Relaxed crystal structures

Mg11RuW12O48 (C2), relaxed in r2SCANh:
{"group": "C2", "cell": {"a": 9.341, "b": 11.353, "c": 14.736, "beta": 90.35}, "sites": [["Ru", "2a", 0, 0.0716, 0], ["Mg", "2a", 0, 0.587, 0], ["Mg", "4c", 0.0005, 0.0852, 0.333], ["Mg", "4c", 0.0009, 0.5861, 0.3338], ["Mg", "4c", 0.0001, 0.4157, 0.1674], ["Mg", "4c", 0.0012, 0.9138, 0.1658], ["Mg", "2b", 0, 0.4147, 0.5], ["Mg", "2b", 0, 0.914, 0.5], ["W", "4c", 0.2441, 0.3398, 0.001], ["W", "4c", 0.2499, 0.3413, 0.3338], ["W", "4c", 0.249, 0.3414, 0.6669], ["W", "4c", 0.2531, 0.1593, 0.1682], ["W", "4c", 0.25, 0.1586, 0.5003], ["W", "4c", 0.2487, 0.1591, 0.8338], ["O", "4c", 0.124, 0.0648, 0.1152], ["O", "4c", 0.122, 0.0617, 0.4499], ["O", "4c", 0.1195, 0.062, 0.7844], ["O", "4c", 0.1233, 0.562, 0.1161], ["O", "4c", 0.1219, 0.5613, 0.4498], ["O", "4c", 0.1202, 0.5605, 0.7819], ["O", "4c", 0.1249, 0.9384, 0.9502], ["O", "4c", 0.1228, 0.9382, 0.2824], ["O", "4c", 0.1208, 0.9381, 0.6168], ["O", "4c", 0.1199, 0.4392, 0.9498], ["O", "4c", 0.1227, 0.4388, 0.2835], ["O", "4c", 0.1213, 0.4384, 0.6164], ["O", "4c", 0.1393, 0.1971, 0.9399], ["O", "4c", 0.1438, 0.1963, 0.2728], ["O", "4c", 0.1418, 0.1961, 0.6047], ["O", "4c", 0.141, 0.6971, 0.9367], ["O", "4c", 0.1433, 0.696, 0.2706], ["O", "4c", 0.1412, 0.6966, 0.6037], ["O", "4c", 0.1457, 0.8036, 0.1042], ["O", "4c", 0.1423, 0.8036, 0.4372], ["O", "4c", 0.1413, 0.8037, 0.7712], ["O", "4c", 0.1413, 0.3042, 0.1065], ["O", "4c", 0.1425, 0.3041, 0.4383], ["O", "4c", 0.1404, 0.3034, 0.7709]]}

Mg11PtW12O48 (C2), relaxed in r2SCANh:
{"group": "C2", "cell": {"a": 9.37, "b": 11.309, "c": 14.848, "beta": 89.55}, "sites": [["Pt", "2a", 0, 0.0745, 0], ["Mg", "2a", 0, 0.5862, 0], ["Mg", "4c", 0.004, 0.0859, 0.3335], ["Mg", "4c", 0.0049, 0.587, 0.336], ["Mg", "4c", 0.0029, 0.4168, 0.1686], ["Mg", "4c", 0.0066, 0.9139, 0.1683], ["Mg", "2b", 0, 0.4151, 0.5], ["Mg", "2b", 0, 0.9146, 0.5], ["W", "4c", 0.2453, 0.3391, 0.0025], ["W", "4c", 0.2524, 0.3433, 0.3352], ["W", "4c", 0.2445, 0.3412, 0.6657], ["W", "4c", 0.2619, 0.1592, 0.1725], ["W", "4c", 0.2505, 0.1593, 0.5001], ["W", "4c", 0.247, 0.1586, 0.833], ["O", "4c", 0.1451, 0.0488, 0.1389], ["O", "4c", 0.1227, 0.0631, 0.4504], ["O", "4c", 0.1162, 0.0634, 0.7853], ["O", "4c", 0.1284, 0.5609, 0.1158], ["O", "4c", 0.123, 0.5612, 0.4505], ["O", "4c", 0.104, 0.566, 0.7798], ["O", "4c", 0.1219, 0.9401, 0.9504], ["O", "4c", 0.1238, 0.9357, 0.288], ["O", "4c", 0.1198, 0.9404, 0.6153], ["O", "4c", 0.1202, 0.4365, 0.9515], ["O", "4c", 0.1267, 0.44, 0.2844], ["O", "4c", 0.1186, 0.4392, 0.6164], ["O", "4c", 0.1348, 0.1963, 0.9421], ["O", "4c", 0.1488, 0.1985, 0.2758], ["O", "4c", 0.1407, 0.1963, 0.6054], ["O", "4c", 0.1416, 0.6957, 0.9379], ["O", "4c", 0.1474, 0.6947, 0.2705], ["O", "4c", 0.1389, 0.6976, 0.6024], ["O", "4c", 0.1484, 0.8004, 0.1032], ["O", "4c", 0.144, 0.8033, 0.4379], ["O", "4c", 0.1351, 0.8068, 0.7681], ["O", "4c", 0.1447, 0.3028, 0.1082], ["O", "4c", 0.1438, 0.3052, 0.4393], ["O", "4c", 0.1394, 0.3051, 0.7723]]}

Mg11PtW12O48 (P2), relaxed in r2SCANh:
{"group": "P2", "cell": {"a": 9.374, "b": 5.655, "c": 14.844, "beta": 89.52}, "sites": [["Pt", "1a", 0, 0.1512, 0], ["Mg", "1c", 0.5, 0.1688, 0], ["Mg", "2e", 0.0041, 0.1734, 0.3332], ["Mg", "2e", 0.505, 0.1727, 0.3362], ["Mg", "2e", 0.5057, 0.8335, 0.1684], ["Mg", "2e", 0.0042, 0.8283, 0.1684], ["Mg", "1d", 0.5, 0.8274, 0.5], ["Mg", "1b", 0, 0.8321, 0.5], ["W", "2e", 0.2508, 0.6777, 0.0042], ["W", "2e", 0.2535, 0.6857, 0.3363], ["W", "2e", 0.2453, 0.6831, 0.6669], ["W", "2e", 0.2613, 0.3188, 0.1728], ["W", "2e", 0.2494, 0.3187, 0.5009], ["W", "2e", 0.2457, 0.3166, 0.8335], ["O", "2e", 0.1453, 0.0969, 0.1398], ["O", "2e", 0.122, 0.126, 0.451], ["O", "2e", 0.1166, 0.124, 0.7853], ["O", "2e", 0.6288, 0.1231, 0.1149], ["O", "2e", 0.6238, 0.1228, 0.4499], ["O", "2e", 0.603, 0.1347, 0.7801], ["O", "2e", 0.1226, 0.8817, 0.9532], ["O", "2e", 0.123, 0.8751, 0.2893], ["O", "2e", 0.1197, 0.8786, 0.6171], ["O", "2e", 0.6198, 0.8716, 0.9486], ["O", "2e", 0.6278, 0.8761, 0.2831], ["O", "2e", 0.6187, 0.8808, 0.6147], ["O", "2e", 0.1348, 0.394, 0.9417], ["O", "2e", 0.1494, 0.3963, 0.2764], ["O", "2e", 0.1405, 0.3925, 0.606], ["O", "2e", 0.6416, 0.3908, 0.9387], ["O", "2e", 0.6477, 0.3898, 0.27], ["O", "2e", 0.639, 0.3956, 0.6018], ["O", "2e", 0.1439, 0.6009, 0.1077], ["O", "2e", 0.1448, 0.61, 0.4414], ["O", "2e", 0.1378, 0.6071, 0.7724], ["O", "2e", 0.6496, 0.6053, 0.1039], ["O", "2e", 0.643, 0.6072, 0.4358], ["O", "2e", 0.6363, 0.6165, 0.7683]]}

Mg11PdW12O48 (P2), relaxed in r2SCANh:
{"group": "P2", "cell": {"a": 9.373, "b": 5.687, "c": 14.76, "beta": 90.49}, "sites": [["Pd", "1a", 0, 0.1579, 0], ["Mg", "1c", 0.5, 0.169, 0], ["Mg", "2e", 0, 0.1734, 0.3332], ["Mg", "2e", 0.5002, 0.1731, 0.3347], ["Mg", "2e", 0.5002, 0.831, 0.1676], ["Mg", "2e", 0.0003, 0.8242, 0.1678], ["Mg", "1d", 0.5, 0.8288, 0.5], ["Mg", "1b", 0, 0.8303, 0.5], ["W", "2e", 0.254, 0.6785, 0], ["W", "2e", 0.25, 0.6843, 0.3342], ["W", "2e", 0.2502, 0.6844, 0.6661], ["W", "2e", 0.2521, 0.3204, 0.1682], ["W", "2e", 0.2496, 0.3184, 0.5], ["W", "2e", 0.2519, 0.3169, 0.8319], ["O", "2e", 0.1261, 0.1165, 0.1229], ["O", "2e", 0.1214, 0.1254, 0.4498], ["O", "2e", 0.1224, 0.1243, 0.7828], ["O", "2e", 0.6213, 0.1226, 0.1171], ["O", "2e", 0.6221, 0.1244, 0.4504], ["O", "2e", 0.6191, 0.128, 0.7818], ["O", "2e", 0.1262, 0.8675, 0.9464], ["O", "2e", 0.1212, 0.8769, 0.2846], ["O", "2e", 0.122, 0.8778, 0.6162], ["O", "2e", 0.6206, 0.8763, 0.9496], ["O", "2e", 0.6217, 0.878, 0.284], ["O", "2e", 0.6217, 0.8782, 0.6161], ["O", "2e", 0.1457, 0.3978, 0.9356], ["O", "2e", 0.1427, 0.3954, 0.2719], ["O", "2e", 0.1424, 0.3937, 0.6042], ["O", "2e", 0.6422, 0.3898, 0.938], ["O", "2e", 0.6414, 0.3937, 0.2721], ["O", "2e", 0.6425, 0.3945, 0.604], ["O", "2e", 0.1438, 0.6058, 0.104], ["O", "2e", 0.1424, 0.609, 0.4383], ["O", "2e", 0.1435, 0.6077, 0.7702], ["O", "2e", 0.6383, 0.6052, 0.1045], ["O", "2e", 0.6423, 0.6082, 0.438], ["O", "2e", 0.6422, 0.6105, 0.7704]]}

Mg11PtW12O48 (P2), relaxed in r2SCANh:
{"group": "P2", "cell": {"a": 6.79, "b": 5.655, "c": 20.515, "beta": 93.24}, "sites": [["Pt", "1a", 0, 0.1345, 0], ["Mg", "2e", 0.4962, 0.1672, 0.1678], ["Mg", "2e", -0.0049, 0.1739, 0.3364], ["Mg", "1d", 0.5, 0.1721, 0.5], ["Mg", "2e", 0.7415, 0.8183, 0.0854], ["Mg", "2e", 0.2427, 0.8331, 0.2528], ["Mg", "2e", 0.7481, 0.8294, 0.4172], ["W", "2e", 0.2408, 0.6669, 0.0857], ["W", "2e", 0.7415, 0.6836, 0.2526], ["W", "2e", 0.2492, 0.6845, 0.4179], ["W", "1c", 0.5, 0.3075, 0], ["W", "2e", -0.0084, 0.3146, 0.1724], ["W", "2e", 0.4942, 0.317, 0.3343], ["W", "1b", 0, 0.3184, 0.5], ["O", "2e", 0.9244, 0.0922, 0.1173], ["O", "2e", 0.4428, 0.1236, 0.2667], ["O", "2e", 0.9446, 0.1234, 0.4331], ["O", "2e", 0.4495, 0.124, 0.5984], ["O", "2e", 0.9436, 0.1323, 0.7586], ["O", "2e", 0.4501, 0.114, 0.9326], ["O", "2e", 0.1952, 0.8664, 0.0154], ["O", "2e", 0.6785, 0.8693, 0.1845], ["O", "2e", 0.1935, 0.8784, 0.3509], ["O", "2e", 0.6969, 0.8786, 0.515], ["O", "2e", 0.2031, 0.8807, 0.6809], ["O", "2e", 0.7063, 0.8672, 0.8492], ["O", "2e", 0.2264, 0.3759, 0.0149], ["O", "2e", 0.7255, 0.3933, 0.1865], ["O", "2e", 0.2318, 0.3934, 0.3516], ["O", "2e", 0.7353, 0.3936, 0.516], ["O", "2e", 0.2406, 0.3961, 0.6814], ["O", "2e", 0.7412, 0.3831, 0.851], ["O", "2e", 0.9767, 0.5944, 0.1], ["O", "2e", 0.4758, 0.6077, 0.2689], ["O", "2e", 0.9838, 0.6078, 0.4337], ["O", "2e", 0.4873, 0.6082, 0.5986], ["O", "2e", 0.9929, 0.6142, 0.7645], ["O", "2e", 0.4952, 0.5947, 0.934]]}

Mg12W11SeO48 (C2), relaxed in r2SCANh:
{"group": "C2", "cell": {"a": 9.333, "b": 11.3, "c": 14.69, "beta": 90.76}, "sites": [["Se", "2a", 0, 0.3321, 0], ["W", "2a", 0, 0.8415, 0], ["W", "4c", 0.0006, 0.3421, 0.3334], ["W", "4c", -0.0013, 0.8421, 0.3323], ["W", "4c", -0.0053, 0.1588, 0.1648], ["W", "4c", 0.0001, 0.6584, 0.1665], ["W", "2b", 0, 0.1584, 0.5], ["W", "2b", 0, 0.6592, 0.5], ["Mg", "4c", 0.2559, 0.0814, 0.0003], ["Mg", "4c", 0.2491, 0.0861, 0.3318], ["Mg", "4c", 0.2515, 0.0852, 0.6674], ["Mg", "4c", 0.2426, 0.4098, 0.1629], ["Mg", "4c", 0.2506, 0.4148, 0.5011], ["Mg", "4c", 0.2479, 0.414, 0.8354], ["O", "4c", 0.1327, 0.0599, 0.885], ["O", "4c", 0.1272, 0.0632, 0.2133], ["O", "4c", 0.1289, 0.0613, 0.5504], ["O", "4c", 0.13, 0.562, 0.8827], ["O", "4c", 0.1276, 0.5596, 0.2163], ["O", "4c", 0.1286, 0.562, 0.5509], ["O", "4c", 0.1181, 0.4289, 0.0478], ["O", "4c", 0.128, 0.4396, 0.3841], ["O", "4c", 0.1289, 0.4385, 0.7176], ["O", "4c", 0.1281, 0.9394, 0.0501], ["O", "4c", 0.1276, 0.9402, 0.3822], ["O", "4c", 0.1301, 0.9385, 0.7186], ["O", "4c", 0.1045, 0.1998, 0.0583], ["O", "4c", 0.1063, 0.1959, 0.3947], ["O", "4c", 0.113, 0.1974, 0.7325], ["O", "4c", 0.1082, 0.6957, 0.0623], ["O", "4c", 0.1081, 0.6971, 0.3958], ["O", "4c", 0.1077, 0.6965, 0.7288], ["O", "4c", 0.1036, 0.3051, 0.8999], ["O", "4c", 0.1071, 0.3017, 0.2301], ["O", "4c", 0.1083, 0.3034, 0.5626], ["O", "4c", 0.1079, 0.8032, 0.896], ["O", "4c", 0.1081, 0.804, 0.2283], ["O", "4c", 0.1081, 0.8049, 0.5626]]}

Mg11RuW12O48 (P2), no spin, relaxed in r2SCANh:
{"group": "P2", "cell": {"a": 6.798, "b": 5.676, "c": 20.274, "beta": 92.89}, "sites": [["Ru", "1a", 0, 0.1442, 0], ["Mg", "2e", 0.499, 0.1702, 0.1667], ["Mg", "2e", -0.0007, 0.1714, 0.3336], ["Mg", "1d", 0.5, 0.1708, 0.5], ["Mg", "2e", 0.7492, 0.8285, 0.083], ["Mg", "2e", 0.2485, 0.8302, 0.2502], ["Mg", "2e", 0.7498, 0.828, 0.4167], ["W", "2e", 0.2509, 0.6777, 0.0846], ["W", "2e", 0.7477, 0.6837, 0.2501], ["W", "2e", 0.2496, 0.6825, 0.4167], ["W", "1c", 0.5, 0.3149, 0], ["W", "2e", -0.0013, 0.3205, 0.1682], ["W", "2e", 0.4997, 0.317, 0.3337], ["W", "1b", 0, 0.3166, 0.5], ["O", "2e", 0.9502, 0.1313, 0.0987], ["O", "2e", 0.4465, 0.1238, 0.2657], ["O", "2e", 0.9466, 0.1226, 0.4323], ["O", "2e", 0.4473, 0.1224, 0.5987], ["O", "2e", 0.9487, 0.1218, 0.765], ["O", "2e", 0.4453, 0.1211, 0.9321], ["O", "2e", 0.1996, 0.8774, 0.0168], ["O", "2e", 0.6975, 0.8774, 0.1821], ["O", "2e", 0.1964, 0.8768, 0.3491], ["O", "2e", 0.6969, 0.8763, 0.5155], ["O", "2e", 0.1974, 0.8768, 0.682], ["O", "2e", 0.6956, 0.8758, 0.8483], ["O", "2e", 0.2332, 0.3907, 0.0171], ["O", "2e", 0.733, 0.3934, 0.1838], ["O", "2e", 0.2349, 0.3926, 0.3498], ["O", "2e", 0.7354, 0.3923, 0.5162], ["O", "2e", 0.2362, 0.3933, 0.6826], ["O", "2e", 0.7349, 0.3941, 0.8484], ["O", "2e", 0.9849, 0.6109, 0.1003], ["O", "2e", 0.4843, 0.6089, 0.2666], ["O", "2e", 0.9851, 0.6068, 0.433], ["O", "2e", 0.4856, 0.6068, 0.5994], ["O", "2e", 0.9861, 0.6072, 0.766], ["O", "2e", 0.485, 0.6035, 0.9333]]}

Mg11RuW12O48 (P2), relaxed in r2SCANh:
{"group": "P2", "cell": {"a": 6.76, "b": 5.677, "c": 20.39, "beta": 87.1}, "sites": [["Ru", "1a", 0, 0.1464, 0], ["Mg", "2e", 0.5018, 0.1709, 0.1666], ["Mg", "2e", 0.0011, 0.1716, 0.3331], ["Mg", "1d", 0.5, 0.1712, 0.5], ["Mg", "2e", 0.2498, 0.8311, 0.0833], ["Mg", "2e", 0.7514, 0.8294, 0.2501], ["Mg", "2e", 0.2504, 0.8284, 0.4166], ["W", "2e", 0.7471, 0.681, 0.0842], ["W", "2e", 0.251, 0.6823, 0.2498], ["W", "2e", 0.7505, 0.6828, 0.4166], ["W", "1c", 0.5, 0.326, 0], ["W", "2e", 0.0024, 0.3169, 0.1659], ["W", "2e", 0.5009, 0.317, 0.3332], ["W", "1b", 0, 0.3169, 0.5], ["O", "2e", 0.2956, 0.1306, 0.0163], ["O", "2e", 0.7987, 0.123, 0.1838], ["O", "2e", 0.2976, 0.123, 0.3509], ["O", "2e", 0.7966, 0.1231, 0.5177], ["O", "2e", 0.2956, 0.1233, 0.6846], ["O", "2e", 0.7944, 0.1232, 0.8519], ["O", "2e", 0.0496, 0.8801, 0.9335], ["O", "2e", 0.5454, 0.8786, 0.1012], ["O", "2e", 0.0479, 0.8764, 0.2676], ["O", "2e", 0.547, 0.8766, 0.4343], ["O", "2e", 0.0462, 0.8767, 0.6011], ["O", "2e", 0.5453, 0.8761, 0.7678], ["O", "2e", 0.0488, 0.395, 0.9226], ["O", "2e", 0.5487, 0.3966, 0.0891], ["O", "2e", 0.0507, 0.3916, 0.2543], ["O", "2e", 0.5493, 0.3926, 0.4215], ["O", "2e", 0.0485, 0.3926, 0.5883], ["O", "2e", 0.5474, 0.3925, 0.7551], ["O", "2e", 0.3001, 0.6128, 0.0049], ["O", "2e", 0.8017, 0.6065, 0.1717], ["O", "2e", 0.2994, 0.6066, 0.3381], ["O", "2e", 0.7989, 0.6071, 0.5049], ["O", "2e", 0.298, 0.6072, 0.6716], ["O", "2e", 0.7976, 0.6076, 0.8386]]}

Mg11RuW12O48 (P2), no spin, relaxed in r2SCANh:
{"group": "P2", "cell": {"a": 9.34, "b": 5.678, "c": 14.735, "beta": 90.33}, "sites": [["Ru", "1a", 0, 0.1471, 0], ["Mg", "1c", 0.5, 0.1705, 0], ["Mg", "2e", 0.0006, 0.1732, 0.3334], ["Mg", "2e", 0.501, 0.1721, 0.3334], ["Mg", "2e", 0.5013, 0.8301, 0.1668], ["Mg", "2e", 0.0003, 0.8314, 0.1664], ["Mg", "1d", 0.5, 0.8282, 0.5], ["Mg", "1b", 0, 0.8317, 0.5], ["W", "2e", 0.2521, 0.6808, 0.001], ["W", "2e", 0.2496, 0.685, 0.3338], ["W", "2e", 0.2487, 0.683, 0.667], ["W", "2e", 0.2529, 0.322, 0.1682], ["W", "2e", 0.2507, 0.3184, 0.5002], ["W", "2e", 0.248, 0.3174, 0.8339], ["O", "2e", 0.1239, 0.1334, 0.115], ["O", "2e", 0.122, 0.1254, 0.4499], ["O", "2e", 0.1188, 0.1245, 0.784], ["O", "2e", 0.6237, 0.123, 0.1163], ["O", "2e", 0.622, 0.1233, 0.4498], ["O", "2e", 0.6206, 0.1231, 0.7825], ["O", "2e", 0.1248, 0.8803, 0.9504], ["O", "2e", 0.1228, 0.8796, 0.2828], ["O", "2e", 0.121, 0.8778, 0.6168], ["O", "2e", 0.62, 0.8774, 0.9495], ["O", "2e", 0.6229, 0.8768, 0.2831], ["O", "2e", 0.621, 0.8777, 0.6164], ["O", "2e", 0.1407, 0.3952, 0.9397], ["O", "2e", 0.1434, 0.3951, 0.2726], ["O", "2e", 0.1416, 0.3937, 0.6045], ["O", "2e", 0.6395, 0.3959, 0.9372], ["O", "2e", 0.6439, 0.3921, 0.2707], ["O", "2e", 0.6413, 0.3943, 0.6039], ["O", "2e", 0.1434, 0.6128, 0.1055], ["O", "2e", 0.1423, 0.6101, 0.438], ["O", "2e", 0.1404, 0.6082, 0.7713], ["O", "2e", 0.6438, 0.6059, 0.1051], ["O", "2e", 0.6425, 0.6077, 0.4375], ["O", "2e", 0.641, 0.6086, 0.7709]]}

Mg11RuW12O48 (P2), relaxed in r2SCANh:
{"group": "P2", "cell": {"a": 6.838, "b": 5.699, "c": 20.359, "beta": 92.53}, "sites": [["Ru", "1a", 0, 0.5654, 0], ["Mg", "2e", 0.5063, 0.1611, 0.1686], ["Mg", "2e", 0.0032, 0.1761, 0.3346], ["Mg", "1d", 0.5, 0.1763, 0.5], ["Mg", "2e", 0.7623, 0.8364, 0.0845], ["Mg", "2e", 0.2524, 0.8295, 0.2532], ["Mg", "2e", 0.7515, 0.8324, 0.4172], ["W", "2e", 0.2823, 0.6579, 0.0915], ["W", "2e", 0.7564, 0.6822, 0.2527], ["W", "2e", 0.2525, 0.6858, 0.4179], ["W", "1c", 0.5, 0.2895, 0], ["W", "2e", -0.0029, 0.3078, 0.1683], ["W", "2e", 0.5011, 0.3207, 0.334], ["W", "1b", 0, 0.3221, 0.5], ["O", "2e", 0.9505, 0.1043, 0.1066], ["O", "2e", 0.4517, 0.1238, 0.2673], ["O", "2e", 0.9479, 0.1281, 0.4327], ["O", "2e", 0.445, 0.1289, 0.5982], ["O", "2e", 0.9381, 0.1257, 0.7623], ["O", "2e", 0.446, 0.1017, 0.9311], ["O", "2e", 0.2134, 0.8185, 0.0162], ["O", "2e", 0.6995, 0.8688, 0.184], ["O", "2e", 0.1988, 0.8792, 0.3506], ["O", "2e", 0.6964, 0.8807, 0.5151], ["O", "2e", 0.1946, 0.8804, 0.681], ["O", "2e", 0.6877, 0.8716, 0.8456], ["O", "2e", 0.2444, 0.3622, 0.0191], ["O", "2e", 0.7385, 0.3832, 0.1857], ["O", "2e", 0.2389, 0.3957, 0.3506], ["O", "2e", 0.7358, 0.3964, 0.5161], ["O", "2e", 0.233, 0.3958, 0.6815], ["O", "2e", 0.7272, 0.3844, 0.8484], ["O", "2e", 0.9905, 0.5959, 0.1023], ["O", "2e", 0.4893, 0.608, 0.2682], ["O", "2e", 0.9875, 0.6112, 0.4335], ["O", "2e", 0.4846, 0.6116, 0.5985], ["O", "2e", 0.9834, 0.6091, 0.7646], ["O", "2e", 0.4652, 0.5879, 0.9286]]}
